Relaxed surfaces of BSCl (P3m1)

Miller indices refer to the conventional cell with roughly a = 3.2 Å, c = 5.7 Å. A slab's termination, or an adsorbate's site, needn't be the most stable one. Unless it was free, the lattice is the bulk crystal's, which may come from another functional.

A (0001) slab (3 B, 3 Cl and 3 S atoms), relaxed in r2SCAN+rVV10 with the first 3 atoms held:
9
Lattice="3.1569 0 0 -1.5784 2.7339 0 0 0 27.7958" pbc="T T F"
Cl 0 0 12.603
B 0 0 14.361
S 0 1.823 15.192
Cl 0 0 6.774
B 0 0 8.526
S 0 1.823 9.361
Cl 0 0 18.435
B 0 0 20.188
S 0 1.823 21.022

A (11-20) slab (10 B, 10 Cl and 10 S atoms), relaxed in r2SCAN+rVV10 with the first 12 atoms held:
30
Lattice="5.4678 0 0 0 5.8033 0 0 0 27.8059" pbc="T T F"
S 4.557 0.829 11.535
Cl 2.734 4.043 11.535
B 2.734 5.8 11.535
S 1.823 0.829 13.114
Cl 0 4.043 13.114
B 0 5.8 13.114
S 4.557 0.829 14.692
Cl 2.734 4.043 14.692
B 2.734 5.8 14.692
S 1.823 0.829 16.271
Cl 0 4.043 16.271
B 0 5.8 16.271
Cl 4.725 1.994 5.638
S 1.833 1.327 6.911
B 0.074 1.387 7.056
Cl 2.757 4.424 7.926
B 2.653 0.355 8.328
S 4.513 1.18 8.58
Cl 5.46 4.185 9.687
B 0.015 0.13 9.94
S 1.823 0.911 10.03
S 4.557 0.911 17.776
B 2.749 0.13 17.866
Cl 2.726 4.185 18.119
S 1.779 1.18 19.226
B 5.387 0.355 19.478
Cl 0.023 4.424 19.88
B 2.808 1.387 20.75
S 4.567 1.327 20.895
Cl 1.991 1.994 22.168

A (01-11) slab (14 B, 14 Cl and 14 S atoms), relaxed in r2SCAN+rVV10 with the first 22 atoms held:
42
Lattice="3.1569 0 0 0 12.8301 0 0 0 30.9125" pbc="T T F"
S 0 2.303 11.467
S 1.578 8.718 11.467
Cl 0 5.988 11.746
Cl 1.578 12.403 11.746
B 0 2.328 13.471
B 1.578 8.743 13.471
S 1.578 3.468 13.941
S 0 9.883 13.941
Cl 0 0.738 14.22
Cl 1.578 7.153 14.22
B 1.578 3.493 15.944
B 0 9.908 15.944
S 0 4.634 16.414
S 1.578 11.049 16.414
Cl 1.578 1.903 16.693
Cl 0 8.318 16.693
B 0 4.658 18.417
B 1.578 11.073 18.417
S 1.578 5.799 18.887
S 0 12.214 18.887
Cl 0 3.068 19.166
Cl 1.578 9.483 19.166
Cl 0 0.53 6.584
Cl 1.578 4.888 8.301
B 0 0.235 8.361
B 1.578 6.522 8.775
Cl 0 11.326 8.829
S 0 7.542 9.012
S 1.578 1.256 9.06
B 1.578 1.172 10.985
B 0 7.605 11.081
B 0 12.407 20.829
B 1.578 5.879 20.909
S 1.578 0.783 21.088
S 0 6.991 21.287
Cl 1.578 4.315 21.768
Cl 0 10.995 21.853
B 1.578 1.208 22.874
B 0 7.368 23.3
S 1.578 8.465 23.541
S 0 1.506 23.808
Cl 0 5.893 24.343

A (10-13) slab (10 B, 10 Cl and 10 S atoms), relaxed in r2SCAN+rVV10 with the first 16 atoms held:
30
Lattice="3.1569 0 0 1.5784 10.0472 0 0 0 30.452" pbc="T T F"
B 1.578 8.934 11.393
Cl 3.157 5.687 11.537
S 3.157 8.671 12.598
B 3.157 6.702 12.972
Cl 1.578 3.455 13.116
S 1.578 6.439 14.177
B 1.578 4.471 14.551
Cl 3.157 1.224 14.696
S 3.157 4.207 15.756
B 3.157 2.239 16.13
Cl 3.157 9.039 16.275
S 1.578 1.975 17.336
B 1.578 0.007 17.709
Cl 1.578 6.807 17.854
S 1.578 9.791 18.915
B 1.578 7.823 19.288
Cl 3.157 4.942 7.79
Cl 1.578 0.488 8.298
B 3.157 3.681 8.967
S 1.578 3.176 9.815
B 1.578 1.184 9.919
Cl 1.578 8.011 9.887
S 3.157 0.844 11.08
Cl 3.157 4.477 19.665
S 3.157 7.602 20.464
B 3.157 5.663 20.991
Cl 1.578 2.347 21.913
S 1.578 5.583 22.17
B 1.578 3.761 23.039
S 3.157 3.879 24.162
